Relaxed crystal structures

BiPO4 (P4/nbm), relaxed in r2SCAN:
{"group": "P4/nbm", "origin": 2, "cell": {"a": 5.663, "c": 4.414}, "sites": [["Bi", "2a", 0.25, 0.25, 0], ["P", "2d", 0.75, 0.25, 0.5], ["O", "8m", 0.5984, 0.4016, 0.281]]}

BiPO4 (I-42m), relaxed in r2SCAN:
{"group": "I-42m", "cell": {"a": 4.959, "c": 6.261}, "sites": [["Bi", "2b", 0, 0, 0.5], ["P", "2a", 0, 0, 0], ["O", "8i", 0.1768, 0.1768, 0.1465]]}
